Relaxed structures from a DFT study of these cases:
- tetrakis(dimethylamido)titanium adsorbed on bare Co(0001)
- the reaction Ti(NMe2)4 → Ti(NMe2)3* + NMe2* (Ti(NMe2)4 = tetrakis(dimethylamido)titanium) on bare Co(0001)
- the reaction Ti(NMe2)4 → C8H23N4Ti* + H* (by C-H scission; Ti(NMe2)4 = tetrakis(dimethylamido)titanium) on bare Co(0001)

They can include metastable forms and reference structures, such as a clean host or a free molecule. Learned potentials proposed many of the starting structures, and made any amorphous part.

A slab (C8Co64H24N4Ti, net moment 114.5 μB), relaxed in r2SCAN+rVV10 with the first 32 atoms held:
101
Lattice="9.8533 0 0 -4.9267 8.5332 0 0 0 27.5" pbc="T T F"
Co 0 1.422 6
Co 2.463 1.422 6
Co 4.927 1.422 6
Co 7.39 1.422 6
Co -1.232 3.556 6
Co 1.232 3.556 6
Co 3.695 3.556 6
Co 6.158 3.556 6
Co -2.463 5.689 6
Co 0 5.689 6
Co 2.463 5.689 6
Co 4.927 5.689 6
Co -3.695 7.822 6
Co -1.232 7.822 6
Co 1.232 7.822 6
Co 3.695 7.822 6
Co 1.232 0.711 8.001
Co 3.695 0.711 8.001
Co 6.158 0.711 8.001
Co 8.622 0.711 8.001
Co 0 2.844 8.001
Co 2.463 2.844 8.001
Co 4.927 2.844 8.001
Co 7.39 2.844 8.001
Co -1.232 4.978 8.001
Co 1.232 4.978 8.001
Co 3.695 4.978 8.001
Co 6.158 4.978 8.001
Co -2.463 7.111 8.001
Co 0 7.111 8.001
Co 2.463 7.111 8.001
Co 4.927 7.111 8.001
Co 4.914 1.421 10.036
Co 7.393 1.419 10.032
Co -1.241 3.553 10.027
Co 1.227 3.562 10.039
Co 3.698 3.554 10.029
Co 6.153 3.567 10.035
Co -0.002 5.689 10.04
Co 2.455 5.689 10.039
Co 1.226 7.831 10.028
Co 0.029 1.408 10.082
Co 2.43 1.408 10.081
Co -2.469 5.728 10.083
Co 4.921 5.724 10.081
Co -1.266 7.807 10.083
Co 3.722 7.805 10.081
Co -3.699 7.824 10.277
Co 3.684 0.708 11.938
Co 6.153 0.728 11.948
Co 8.629 0.71 11.932
Co 7.372 2.836 11.946
Co -0.014 2.875 11.946
Co 2.476 2.873 11.94
Co -1.224 4.954 11.937
Co 3.673 4.956 11.944
Co 6.148 4.989 11.936
Co 0.023 7.11 11.943
Co 2.43 7.111 11.941
Co 4.934 2.842 11.957
Co 1.231 4.979 11.959
Co 1.234 0.801 12.286
Co -2.401 7.074 12.298
Co 4.848 7.067 12.285
H 0.288 3.157 14.249
H -1.195 4.836 14.236
N 1.252 1.289 14.329
H 0.127 6.706 14.292
N 4.419 6.862 14.323
H 2.326 7.127 14.27
N -1.974 6.795 14.375
H -0.511 8.341 14.449
H 8.155 0.088 14.495
H -0.812 1.794 14.478
H 2.631 2.888 14.466
H 5.075 4.844 14.488
H 6.919 4.903 14.502
H 3.361 1.299 14.583
H 3.341 5.074 14.595
Ti -3.683 7.826 14.59
C 0.17 2.178 14.75
C -1.996 5.384 14.765
C -0.663 7.313 14.77
C 3.212 7.565 14.763
C 2.484 1.873 14.87
C 4.31 5.509 14.881
H 0.207 2.367 15.831
H -1.816 5.255 15.842
H 3.065 7.459 15.846
H -0.509 7.249 15.857
H 2.433 1.934 15.967
H 4.372 5.538 15.979
H 9.338 0.473 16.604
N -3.674 7.844 16.562
H -1.955 6.737 17.068
C 0.207 0.016 17.277
C -2.772 7.277 17.535
H 0.624 0.818 17.91
H 4.58 7.874 17.949
H -3.294 6.577 18.208
H -2.332 8.058 18.177

A slab (C8Co64H24N4Ti, net moment 114.5 μB), relaxed in r2SCAN+rVV10 with the first 32 atoms held:
101
Lattice="9.8533 0 0 -4.9267 8.5332 0 0 0 27.5" pbc="T T F"
Co 0 1.422 6
Co 2.463 1.422 6
Co 4.927 1.422 6
Co 7.39 1.422 6
Co -1.232 3.556 6
Co 1.232 3.556 6
Co 3.695 3.556 6
Co 6.158 3.556 6
Co -2.463 5.689 6
Co 0 5.689 6
Co 2.463 5.689 6
Co 4.927 5.689 6
Co -3.695 7.822 6
Co -1.232 7.822 6
Co 1.232 7.822 6
Co 3.695 7.822 6
Co 1.232 0.711 8.001
Co 3.695 0.711 8.001
Co 6.158 0.711 8.001
Co 8.622 0.711 8.001
Co 0 2.844 8.001
Co 2.463 2.844 8.001
Co 4.927 2.844 8.001
Co 7.39 2.844 8.001
Co -1.232 4.978 8.001
Co 1.232 4.978 8.001
Co 3.695 4.978 8.001
Co 6.158 4.978 8.001
Co -2.463 7.111 8.001
Co 0 7.111 8.001
Co 2.463 7.111 8.001
Co 4.927 7.111 8.001
Co 4.914 1.42 10.032
Co 7.394 1.422 10.034
Co -1.243 3.554 10.029
Co 1.227 3.564 10.039
Co 3.697 3.555 10.029
Co 6.154 3.567 10.035
Co -0.002 5.691 10.04
Co 2.456 5.69 10.042
Co 1.227 7.831 10.029
Co 0.025 1.409 10.08
Co 2.426 1.409 10.082
Co -2.469 5.725 10.079
Co 4.921 5.727 10.083
Co -1.268 7.806 10.082
Co 3.721 7.806 10.082
Co -3.701 7.826 10.272
Co 3.681 0.711 11.932
Co 6.155 0.732 11.945
Co 8.629 0.71 11.935
Co 4.937 2.839 11.949
Co -0.018 2.874 11.942
Co 2.472 2.874 11.944
Co -1.221 4.954 11.94
Co 3.677 4.955 11.943
Co 6.156 4.988 11.937
Co 0.025 7.113 11.943
Co 2.433 7.113 11.944
Co 7.376 2.841 11.956
Co 1.225 4.978 11.959
Co 1.225 0.802 12.284
Co -2.396 7.066 12.277
Co 4.858 7.073 12.3
H 0.134 6.923 14.21
H 2.312 6.91 14.22
N 1.223 1.274 14.327
H 2.347 3.054 14.283
H 3.47 4.934 14.267
N -1.969 6.836 14.323
N 4.411 6.816 14.372
H 8.971 1.502 14.516
H 3.32 1.602 14.51
H 0.029 3 14.535
H 5.214 4.85 14.492
H -2.813 4.896 14.536
H -1.061 4.942 14.512
H -0.634 8.491 14.475
H 3.083 8.477 14.476
Ti -3.713 7.812 14.585
C -0.698 7.434 14.731
C 3.135 7.426 14.749
C 2.371 2.065 14.774
C 4.328 5.411 14.775
C 0.042 1.952 14.871
C -1.956 5.475 14.869
H -0.525 7.305 15.808
H 2.933 7.324 15.824
H 2.333 2.241 15.858
H 4.163 5.306 15.856
H 0.06 1.935 15.971
H -1.934 5.501 15.968
H 3.061 0.278 16.589
N -3.724 7.799 16.556
H 4.317 6.856 17.066
C -2.607 8.39 17.266
C 5.191 7.3 17.532
H 1.987 0.667 17.935
H -2.093 7.648 17.9
H 5.65 6.535 18.179
H 4.84 8.105 18.199

A slab (C8Co64H24N4Ti, net moment 114.5 μB), relaxed in r2SCAN+rVV10 with the first 32 atoms held:
101
Lattice="9.8533 0 0 -4.9267 8.5332 0 0 0 27.5" pbc="T T F"
Co 0 1.422 6
Co 2.463 1.422 6
Co 4.927 1.422 6
Co 7.39 1.422 6
Co -1.232 3.556 6
Co 1.232 3.556 6
Co 3.695 3.556 6
Co 6.158 3.556 6
Co -2.463 5.689 6
Co 0 5.689 6
Co 2.463 5.689 6
Co 4.927 5.689 6
Co -3.695 7.822 6
Co -1.232 7.822 6
Co 1.232 7.822 6
Co 3.695 7.822 6
Co 1.232 0.711 8.001
Co 3.695 0.711 8.001
Co 6.158 0.711 8.001
Co 8.622 0.711 8.001
Co 0 2.844 8.001
Co 2.463 2.844 8.001
Co 4.927 2.844 8.001
Co 7.39 2.844 8.001
Co -1.232 4.978 8.001
Co 1.232 4.978 8.001
Co 3.695 4.978 8.001
Co 6.158 4.978 8.001
Co -2.463 7.111 8.001
Co 0 7.111 8.001
Co 2.463 7.111 8.001
Co 4.927 7.111 8.001
Co -0.003 1.428 10.063
Co 2.462 1.426 10.066
Co 4.921 1.425 10.06
Co 7.386 1.425 10.056
Co -1.233 3.556 10.061
Co 1.227 3.56 10.075
Co 3.69 3.557 10.06
Co 6.155 3.559 10.056
Co -2.469 5.695 10.061
Co -0.001 5.693 10.066
Co 2.457 5.69 10.063
Co 4.922 5.692 10.057
Co -3.696 7.825 10.063
Co -1.234 7.823 10.076
Co 1.225 7.824 10.063
Co 3.691 7.825 10.055
Co 1.225 0.711 11.982
Co 3.697 0.718 11.995
Co 6.161 0.72 11.975
Co 8.619 0.711 11.978
Co -0.008 2.844 12.002
Co 2.466 2.849 11.993
Co 7.381 2.846 11.982
Co 4.93 2.851 11.979
Co -1.242 4.976 11.967
Co 1.227 4.988 12.002
Co 3.7 4.982 11.975
Co 6.152 4.976 11.982
Co -2.472 7.111 12.002
Co 0.002 7.108 12.003
Co 2.464 7.116 11.977
Co 4.922 7.114 11.978
H 0.137 2.854 14.21
H -2.402 7.216 14.22
H 4.018 0.614 14.317
H 2.554 3.193 14.327
H 2.423 7.1 14.371
C 0.06 3.385 15.189
H -0.933 3.842 15.222
H -2.066 5.803 15.236
C -1.971 6.891 15.196
H 4.001 6.984 15.155
H 3.105 8.525 15.157
C 4.433 0.219 15.272
H 5.474 0.543 15.328
C 2.408 3.74 15.285
N 1.108 4.355 15.341
N -0.606 7.319 15.333
C 2.999 7.432 15.252
H 3.206 4.482 15.356
H 0.111 2.596 15.958
H -2.623 7.332 15.969
H 3.861 0.712 16.077
H 2.544 2.993 16.085
Ti 0.723 6.111 16.078
N 2.325 7.038 16.465
H 4.021 6.997 17.712
C 3.011 7.431 17.668
H 3.125 8.524 17.724
N 0.001 5.696 17.793
H 0.952 3.835 17.964
H -1.073 7.49 17.967
C 0.29 4.488 18.533
C -0.868 6.582 18.536
H 2.453 7.096 18.542
H -0.629 3.93 18.765
H -1.829 6.099 18.769
H 0.779 4.716 19.493
H -0.414 6.876 19.494

A slab (C8Co64H24N4Ti, net moment 114.5 μB), relaxed in r2SCAN+rVV10 with the first 32 atoms held:
101
Lattice="9.8533 0 0 -4.9267 8.5332 0 0 0 27.5" pbc="T T F"
Co 0 1.422 6
Co 2.463 1.422 6
Co 4.927 1.422 6
Co 7.39 1.422 6
Co -1.232 3.556 6
Co 1.232 3.556 6
Co 3.695 3.556 6
Co 6.158 3.556 6
Co -2.463 5.689 6
Co 0 5.689 6
Co 2.463 5.689 6
Co 4.927 5.689 6
Co -3.695 7.822 6
Co -1.232 7.822 6
Co 1.232 7.822 6
Co 3.695 7.822 6
Co 1.232 0.711 8.001
Co 3.695 0.711 8.001
Co 6.158 0.711 8.001
Co 8.622 0.711 8.001
Co 0 2.844 8.001
Co 2.463 2.844 8.001
Co 4.927 2.844 8.001
Co 7.39 2.844 8.001
Co -1.232 4.978 8.001
Co 1.232 4.978 8.001
Co 3.695 4.978 8.001
Co 6.158 4.978 8.001
Co -2.463 7.111 8.001
Co 0 7.111 8.001
Co 2.463 7.111 8.001
Co 4.927 7.111 8.001
Co 4.914 1.42 10.033
Co 7.394 1.422 10.034
Co -1.244 3.555 10.028
Co 1.227 3.564 10.039
Co 3.697 3.553 10.028
Co 6.154 3.567 10.035
Co -0.001 5.69 10.039
Co 2.456 5.69 10.042
Co 1.228 7.831 10.029
Co 0.025 1.409 10.08
Co 2.426 1.409 10.082
Co -2.469 5.725 10.08
Co 4.922 5.727 10.082
Co -1.269 7.806 10.082
Co 3.721 7.806 10.084
Co -3.701 7.825 10.277
Co 3.68 0.714 11.932
Co 6.156 0.73 11.946
Co 8.628 0.709 11.935
Co -0.019 2.873 11.941
Co 2.471 2.875 11.945
Co -1.221 4.955 11.942
Co 3.679 4.954 11.94
Co 6.158 4.989 11.937
Co 0.025 7.114 11.94
Co 2.433 7.111 11.946
Co 4.937 2.839 11.951
Co 7.375 2.841 11.956
Co 1.226 4.978 11.96
Co 1.222 0.801 12.285
Co -2.396 7.068 12.28
Co 4.859 7.07 12.302
H 2.323 6.778 14.222
H 0.134 7.054 14.211
N 1.196 1.275 14.329
H 2.23 3.107 14.302
H 3.586 4.86 14.273
N -1.963 6.857 14.327
N 4.421 6.796 14.382
H 4.215 0.044 14.481
H 8.936 1.384 14.533
H 3.275 1.703 14.513
H -0.101 2.934 14.482
H -2.697 4.869 14.532
H 5.328 4.878 14.521
H -0.95 5.021 14.533
H 3.008 8.387 14.465
Ti -3.718 7.814 14.597
C 3.115 7.343 14.749
C -0.722 7.518 14.735
C 2.304 2.116 14.783
C 4.407 5.389 14.789
C -0.018 1.902 14.86
C -1.881 5.5 14.876
H 2.914 7.24 15.825
H -0.539 7.395 15.812
H 2.26 2.278 15.869
H 4.236 5.28 15.869
H 0.01 1.932 15.959
H -1.875 5.528 15.976
H 3.03 0.338 16.608
N -3.73 7.813 16.567
H 4.323 6.844 17.069
C -2.632 8.433 17.281
C 5.184 7.309 17.538
H 1.938 0.704 17.945
H -2.104 7.706 17.92
H 5.65 6.56 18.199
H 4.811 8.115 18.192

A slab (C8Co64H24N4Ti, net moment 114.5 μB), relaxed in r2SCAN+rVV10 with the first 32 atoms held:
101
Lattice="9.8533 0 0 -4.9267 8.5332 0 0 0 27.5" pbc="T T F"
Co 0 1.422 6
Co 2.463 1.422 6
Co 4.927 1.422 6
Co 7.39 1.422 6
Co -1.232 3.556 6
Co 1.232 3.556 6
Co 3.695 3.556 6
Co 6.158 3.556 6
Co -2.463 5.689 6
Co 0 5.689 6
Co 2.463 5.689 6
Co 4.927 5.689 6
Co -3.695 7.822 6
Co -1.232 7.822 6
Co 1.232 7.822 6
Co 3.695 7.822 6
Co 1.232 0.711 8.001
Co 3.695 0.711 8.001
Co 6.158 0.711 8.001
Co 8.622 0.711 8.001
Co 0 2.844 8.001
Co 2.463 2.844 8.001
Co 4.927 2.844 8.001
Co 7.39 2.844 8.001
Co -1.232 4.978 8.001
Co 1.232 4.978 8.001
Co 3.695 4.978 8.001
Co 6.158 4.978 8.001
Co -2.463 7.111 8.001
Co 0 7.111 8.001
Co 2.463 7.111 8.001
Co 4.927 7.111 8.001
Co -0.005 1.424 10.06
Co 2.458 1.426 10.063
Co 4.923 1.428 10.061
Co 7.387 1.424 10.058
Co -1.236 3.561 10.062
Co 1.23 3.557 10.064
Co 3.689 3.555 10.069
Co 6.153 3.556 10.063
Co -2.465 5.688 10.066
Co -0.005 5.694 10.077
Co 2.459 5.69 10.057
Co 4.924 5.69 10.057
Co -3.698 7.823 10.056
Co -1.231 7.822 10.067
Co 1.223 7.822 10.066
Co 3.692 7.825 10.058
Co 1.224 0.707 11.98
Co 3.69 0.712 11.975
Co 6.161 0.718 11.978
Co 8.619 0.714 11.986
Co -0.008 2.842 11.98
Co 2.457 2.839 12.003
Co 4.929 2.849 11.996
Co 7.388 2.842 11.985
Co -1.235 4.972 12.003
Co 1.237 4.977 11.983
Co 3.691 4.984 11.977
Co 6.155 4.983 11.983
Co -2.475 7.114 11.981
Co -0.004 7.118 12.02
Co 2.467 7.117 11.974
Co 4.925 7.112 11.982
H -0.218 7.103 14.054
H 2.62 2.487 14.15
H 4.778 3.694 14.359
H -0.926 4.723 14.409
H 3.223 6.727 14.603
C 0.087 7.127 15.141
C 2.476 2.672 15.246
H 0.916 7.831 15.224
H 4.737 7.296 15.306
H 3.315 8.365 15.259
H 1.396 2.706 15.416
C 4.548 3.829 15.439
C 3.642 7.327 15.428
C -0.674 4.908 15.478
N 0.429 5.824 15.605
H 2.885 1.779 15.746
N 3.128 3.877 15.662
H -0.797 7.543 15.651
H 5.03 4.753 15.761
H -0.444 3.937 15.925
H 5.015 2.982 15.964
H -1.588 5.299 15.951
Ti 2.104 5.302 16.454
N 3.214 6.81 16.71
H 8.357 0.058 17.812
C 3.737 7.536 17.838
H 4.837 7.519 17.848
N 1.609 4.625 18.166
H 2.926 3.002 18.252
H 0.155 6.125 18.384
C 2.132 3.46 18.842
H 3.378 7.093 18.767
C 0.543 5.255 18.918
H 1.346 2.707 19.01
H -0.293 4.561 19.09
H 2.543 3.721 19.828
H 0.895 5.592 19.904

A slab (C8Co64H24N4Ti, net moment 114.5 μB), relaxed in r2SCAN+rVV10 with the first 32 atoms held:
101
Lattice="9.8533 0 0 -4.9267 8.5332 0 0 0 27.5" pbc="T T F"
Co 0 1.422 6
Co 2.463 1.422 6
Co 4.927 1.422 6
Co 7.39 1.422 6
Co -1.232 3.556 6
Co 1.232 3.556 6
Co 3.695 3.556 6
Co 6.158 3.556 6
Co -2.463 5.689 6
Co 0 5.689 6
Co 2.463 5.689 6
Co 4.927 5.689 6
Co -3.695 7.822 6
Co -1.232 7.822 6
Co 1.232 7.822 6
Co 3.695 7.822 6
Co 1.232 0.711 8.001
Co 3.695 0.711 8.001
Co 6.158 0.711 8.001
Co 8.622 0.711 8.001
Co 0 2.844 8.001
Co 2.463 2.844 8.001
Co 4.927 2.844 8.001
Co 7.39 2.844 8.001
Co -1.232 4.978 8.001
Co 1.232 4.978 8.001
Co 3.695 4.978 8.001
Co 6.158 4.978 8.001
Co -2.463 7.111 8.001
Co 0 7.111 8.001
Co 2.463 7.111 8.001
Co 4.927 7.111 8.001
Co 4.914 1.421 10.035
Co 7.394 1.421 10.033
Co -1.243 3.556 10.028
Co 1.226 3.563 10.039
Co 3.697 3.553 10.029
Co 6.152 3.567 10.035
Co -0.002 5.691 10.04
Co 2.455 5.689 10.039
Co 1.227 7.832 10.028
Co 0.028 1.407 10.082
Co 2.43 1.41 10.079
Co -2.468 5.727 10.082
Co 4.922 5.725 10.081
Co -1.27 7.808 10.083
Co 3.72 7.804 10.081
Co -3.702 7.826 10.276
Co 3.679 0.716 11.936
Co 6.156 0.731 11.948
Co 8.625 0.703 11.932
Co 7.371 2.841 11.947
Co -0.02 2.873 11.941
Co 2.47 2.874 11.944
Co -1.221 4.959 11.944
Co 3.675 4.951 11.939
Co 6.155 4.99 11.937
Co 0.023 7.118 11.938
Co 2.429 7.108 11.944
Co 4.932 2.84 11.957
Co 1.229 4.979 11.959
Co 1.23 0.8 12.283
Co -2.401 7.077 12.298
Co 4.848 7.063 12.286
H -0.091 2.963 14.248
N 1.18 1.278 14.326
H -0.821 5.076 14.286
H 2.345 6.702 14.271
N 4.447 6.787 14.33
H 0.144 7.159 14.251
N -1.944 6.853 14.379
H 4.141 0.097 14.507
H 8.914 1.437 14.483
H 3.257 1.708 14.512
H -2.557 4.816 14.46
H 3.717 4.81 14.499
H 5.464 4.931 14.524
H 2.987 8.329 14.507
H 2.197 3.104 14.58
Ti -3.693 7.812 14.592
C -0.033 1.98 14.75
C -1.737 5.458 14.773
C 3.142 7.283 14.769
C -0.734 7.578 14.774
C 2.294 2.051 14.885
C 4.555 5.425 14.862
H -0.022 2.171 15.832
H -1.594 5.356 15.857
H 3.01 7.149 15.851
H -0.541 7.491 15.852
H 2.286 2.002 15.984
H 4.533 5.437 15.962
H 9.198 0.242 16.6
N -3.703 7.802 16.564
H -1.903 6.835 17.075
C -4.829 8.374 17.275
C -2.776 7.282 17.54
H 0.417 0.661 17.94
H 4.53 7.625 17.915
H -3.248 6.512 18.172
H -2.423 8.074 18.221

A slab (C8Co64H24N4Ti, net moment 114.4 μB), relaxed in r2SCAN+rVV10 with the first 32 atoms held:
101
Lattice="9.8533 0 0 -4.9267 8.5332 0 0 0 27.5" pbc="T T F"
Co 0 1.422 6
Co 2.463 1.422 6
Co 4.927 1.422 6
Co 7.39 1.422 6
Co -1.232 3.556 6
Co 1.232 3.556 6
Co 3.695 3.556 6
Co 6.158 3.556 6
Co -2.463 5.689 6
Co 0 5.689 6
Co 2.463 5.689 6
Co 4.927 5.689 6
Co -3.695 7.822 6
Co -1.232 7.822 6
Co 1.232 7.822 6
Co 3.695 7.822 6
Co 1.232 0.711 8.001
Co 3.695 0.711 8.001
Co 6.158 0.711 8.001
Co 8.622 0.711 8.001
Co 0 2.844 8.001
Co 2.463 2.844 8.001
Co 4.927 2.844 8.001
Co 7.39 2.844 8.001
Co -1.232 4.978 8.001
Co 1.232 4.978 8.001
Co 3.695 4.978 8.001
Co 6.158 4.978 8.001
Co -2.463 7.111 8.001
Co 0 7.111 8.001
Co 2.463 7.111 8.001
Co 4.927 7.111 8.001
Co 0.002 1.425 10.04
Co 7.384 1.422 10.034
Co 1.227 3.553 10.036
Co 6.154 3.557 10.032
Co -2.464 5.695 10.043
Co -0.009 5.7 10.039
Co 1.234 7.821 10.036
Co 2.482 1.408 10.084
Co 4.896 1.411 10.092
Co -1.23 3.561 10.059
Co 3.694 3.583 10.052
Co 2.472 5.677 10.062
Co 4.912 5.704 10.133
Co -3.718 7.811 10.081
Co 3.714 7.812 10.074
Co -1.249 7.857 10.095
Co 8.639 0.711 11.948
Co 4.925 2.87 11.94
Co 1.214 4.968 11.945
Co 2.431 7.13 11.932
Co 1.23 0.69 11.976
Co 6.177 0.722 11.954
Co 0.009 2.831 11.964
Co 7.403 2.839 11.958
Co 2.464 2.862 11.951
Co -1.23 4.993 11.983
Co 6.215 4.957 11.963
Co -2.486 7.105 12.023
Co -0.027 7.104 11.959
Co 3.672 4.999 12.122
Co 4.922 7.092 12.238
Co 3.707 0.736 12.26
N 4.2 5.968 13.773
H 2.417 7.125 13.982
H 5.859 4.701 14.178
N 3.992 0.864 14.328
H 6.092 1.185 14.283
H 0.697 1.707 14.278
H -1.678 4.752 14.329
Ti -2.296 7.91 14.395
H 2.678 2.515 14.545
H 0.657 8.027 14.537
H 4.397 2.908 14.581
C 3.159 6.586 14.59
C 5.15 5.357 14.699
C 5.346 0.531 14.773
C 3.652 2.168 14.892
H 9.225 1.042 15.225
H -0.148 4.908 15.204
H 2.61 5.825 15.168
H 5.723 6.119 15.241
C 0.448 1.276 15.254
C -1.227 5.119 15.256
H 3.586 7.32 15.286
H 4.625 4.746 15.447
N -1.483 6.528 15.437
N 1.242 0.098 15.536
H 5.451 0.683 15.857
H 0.604 2.053 16.019
H 3.643 2.128 15.993
H -1.645 4.533 16.09
H 0.155 6.861 16.733
C -0.937 6.988 16.7
H -1.157 8.046 16.869
C -3.985 8.163 16.876
H 4.787 8.003 17.002
H -3.484 7.222 17.094
H -1.362 6.424 17.542
H 1.242 0.37 17.633

A slab (C8Co64H24N4Ti, net moment 114.6 μB), relaxed in r2SCAN+rVV10 with the first 32 atoms held:
101
Lattice="9.8533 0 0 -4.9267 8.5332 0 0 0 27.5" pbc="T T F"
Co 0 1.422 6
Co 2.463 1.422 6
Co 4.927 1.422 6
Co 7.39 1.422 6
Co -1.232 3.556 6
Co 1.232 3.556 6
Co 3.695 3.556 6
Co 6.158 3.556 6
Co -2.463 5.689 6
Co 0 5.689 6
Co 2.463 5.689 6
Co 4.927 5.689 6
Co -3.695 7.822 6
Co -1.232 7.822 6
Co 1.232 7.822 6
Co 3.695 7.822 6
Co 1.232 0.711 8.001
Co 3.695 0.711 8.001
Co 6.158 0.711 8.001
Co 8.622 0.711 8.001
Co 0 2.844 8.001
Co 2.463 2.844 8.001
Co 4.927 2.844 8.001
Co 7.39 2.844 8.001
Co -1.232 4.978 8.001
Co 1.232 4.978 8.001
Co 3.695 4.978 8.001
Co 6.158 4.978 8.001
Co -2.463 7.111 8.001
Co 0 7.111 8.001
Co 2.463 7.111 8.001
Co 4.927 7.111 8.001
Co 4.918 1.427 10.023
Co 7.403 1.417 10.047
Co -1.24 3.548 10.02
Co 1.225 3.553 10.034
Co 3.698 3.558 10.034
Co 6.157 3.569 10.037
Co 0.004 5.683 10.033
Co 1.234 7.825 10.029
Co 0.018 1.388 10.104
Co 2.434 1.411 10.081
Co -2.468 5.721 10.074
Co 2.46 5.7 10.05
Co 4.916 5.726 10.092
Co -1.259 7.805 10.071
Co 3.716 7.815 10.095
Co -3.691 7.823 10.253
Co 3.701 0.703 11.926
Co 6.124 0.738 11.924
Co 7.381 2.841 11.949
Co -0.032 2.852 11.935
Co -1.214 4.947 11.919
Co 6.146 4.987 11.945
Co 0.026 7.1 11.927
Co 8.605 0.711 12.027
Co 4.945 2.848 11.954
Co 2.468 2.872 11.961
Co 3.685 4.948 11.977
Co 1.225 4.98 11.968
Co 2.428 7.124 11.987
Co 1.282 0.819 12.247
Co -2.381 7.058 12.26
Co 4.902 7.078 12.267
H 2.415 4.273 12.961
C 3.411 7.85 13.713
H 2.429 7.409 13.997
H 8.306 0.369 14.063
H 0.087 6.412 14.232
N 1.519 1.346 14.288
N 4.497 7.086 14.269
H 3.642 1.23 14.36
H -1.489 4.641 14.438
N -1.997 6.698 14.393
H 6.638 4.96 14.459
H 3.351 5.327 14.507
H 0.62 3.236 14.565
Ti -3.577 7.904 14.561
H -0.391 8.074 14.613
H -0.504 1.883 14.654
H 2.995 2.826 14.663
C 2.817 1.759 14.842
C -2.257 5.324 14.834
C -0.633 7.03 14.801
C 0.506 2.199 14.916
C 4.054 5.948 15.073
H 4.9 5.33 15.364
H 2.844 1.58 15.927
H -2.244 5.258 15.933
H -0.468 6.807 15.864
H 0.616 2.187 16.007
H 3.555 6.305 15.98
H 4.008 8.517 16.44
N -3.812 7.959 16.514
H -1.825 7.532 17.053
C 4.802 8.326 17.165
C -2.785 7.762 17.51
H -0.007 0.702 17.775
H 4.455 7.535 17.85
H 2.279 0.126 18.136
H -3.038 6.937 18.197

A slab (C8Co64H24N4Ti, net moment 114.7 μB), relaxed in r2SCAN+rVV10 with the first 32 atoms held:
101
Lattice="9.8533 0 0 -4.9267 8.5332 0 0 0 27.5" pbc="T T F"
Co 0 1.422 6
Co 2.463 1.422 6
Co 4.927 1.422 6
Co 7.39 1.422 6
Co -1.232 3.555 6
Co 1.232 3.555 6
Co 3.695 3.555 6
Co 6.158 3.555 6
Co -2.463 5.689 6
Co 0 5.689 6
Co 2.463 5.689 6
Co 4.927 5.689 6
Co -3.695 7.822 6
Co -1.232 7.822 6
Co 1.232 7.822 6
Co 3.695 7.822 6
Co 1.232 0.711 8.001
Co 3.695 0.711 8.001
Co 6.158 0.711 8.001
Co 8.622 0.711 8.001
Co 0 2.844 8.001
Co 2.463 2.844 8.001
Co 4.927 2.844 8.001
Co 7.39 2.844 8.001
Co -1.232 4.978 8.001
Co 1.232 4.978 8.001
Co 3.695 4.978 8.001
Co 6.158 4.978 8.001
Co -2.463 7.111 8.001
Co 0 7.111 8.001
Co 2.463 7.111 8.001
Co 4.927 7.111 8.001
Co -0.006 1.435 10.032
Co 7.375 1.42 10.042
Co 1.227 3.554 10.049
Co 3.694 3.569 10.042
Co 6.144 3.552 10.045
Co -2.46 5.683 10.033
Co -0.007 5.691 10.046
Co 2.456 5.689 10.043
Co 1.238 7.821 10.038
Co 2.483 1.413 10.078
Co 4.889 1.406 10.112
Co -1.238 3.557 10.066
Co 4.93 5.73 10.1
Co -3.715 7.816 10.063
Co 3.727 7.809 10.096
Co -1.237 7.851 10.075
Co 1.23 0.716 11.961
Co 6.154 0.71 11.969
Co 8.623 0.724 11.953
Co 0.005 2.832 11.98
Co 4.92 2.845 11.975
Co 7.386 2.846 11.977
Co 2.452 2.853 11.96
Co -1.241 4.99 11.978
Co 1.23 4.98 11.97
Co 3.695 4.986 11.961
Co 6.167 4.978 11.962
Co -2.468 7.104 11.958
Co -0.001 7.103 11.95
Co 2.464 7.114 11.958
Co 3.624 0.666 12.331
Co 4.976 7.153 12.33
N 3.788 0.769 14.305
H -0.986 5.906 14.35
N 4.874 7.119 14.313
H -0.208 1.974 14.365
H 4.691 2.688 14.41
H 8.488 0.247 14.483
H 2.912 2.694 14.485
H 3.975 5.202 14.462
H 5.753 5.194 14.509
H 0.174 7.643 14.485
H 5.89 0.689 14.575
H 2.774 7.202 14.603
Ti -3.056 8.215 14.567
C 3.806 2.148 14.796
C 4.864 5.746 14.826
C 4.982 0.127 14.857
C 3.684 7.768 14.867
C 0.197 2.098 15.373
H 0.671 3.092 15.41
H -1.842 4.803 15.43
C -1.373 5.797 15.367
N 1.152 1.059 15.691
N -2.327 6.837 15.683
H 3.874 2.176 15.893
H 4.815 5.738 15.924
H 4.936 0.093 15.958
H 3.744 7.817 15.967
H -0.643 2.102 16.085
H -0.518 5.809 16.062
C 1.684 1.27 17.025
C -2.84 6.645 17.027
H 2.553 0.639 17.217
H 1.996 2.315 17.153
H -3.15 5.602 17.173
H -3.705 7.278 17.223
H 0.928 1.06 17.796
H -2.072 6.865 17.784
